Relaxed crystal structures

Na2ZnSe2 (Ibam), relaxed in PBEsol:
{"group": "Ibam", "cell": {"a": 6.568, "b": 11.666, "c": 6.088}, "sites": [["Na", "8j", 0.1605, 0.3614, 0], ["Zn", "4a", 0, 0, 0.25], ["Se", "8j", 0.2138, 0.1151, 0]]}

Na2CdSe2 (Pbcn), relaxed in r2SCAN:
{"group": "Pbcn", "cell": {"a": 10.856, "b": 7.063, "c": 7.024}, "sites": [["Na", "8d", 0.1407, 0.1219, 0.0912], ["Cd", "4c", 0, 0.527, 0.25], ["Se", "8d", 0.1145, 0.2736, 0.4836]]}

Na5InSe4 (C2/c), relaxed in r2SCAN:
{"group": "C2/c", "cell": {"a": 12.921, "b": 7.279, "c": 14.463, "beta": 123.87}, "sites": [["In", "4e", 0, 0.7612, 0.25], ["Na", "4e", 0, 0.2619, 0.25], ["Na", "8f", 0.3608, 0.8945, 0.4807], ["Na", "8f", 0.3547, 0.4118, 0.374], ["Se", "8f", 0.1144, 0.9796, 0.4211], ["Se", "8f", 0.1179, 0.5461, 0.1945]]}

Na2MgSe2 (Pbcn), relaxed in r2SCAN:
{"group": "Pbcn", "cell": {"a": 10.949, "b": 7.03, "c": 6.722}, "sites": [["Na", "8d", 0.1441, 0.1168, 0.0872], ["Mg", "4c", 0, 0.5175, 0.25], ["Se", "8d", 0.1101, 0.2804, 0.4881]]}

Na2CaSe2 (Pbcn), relaxed in r2SCAN:
{"group": "Pbcn", "cell": {"a": 10.346, "b": 7.356, "c": 7.525}, "sites": [["Na", "8d", 0.1425, 0.0972, 0.1134], ["Ca", "4c", 0, 0.5362, 0.25], ["Se", "8d", 0.1169, 0.2644, 0.4708]]}
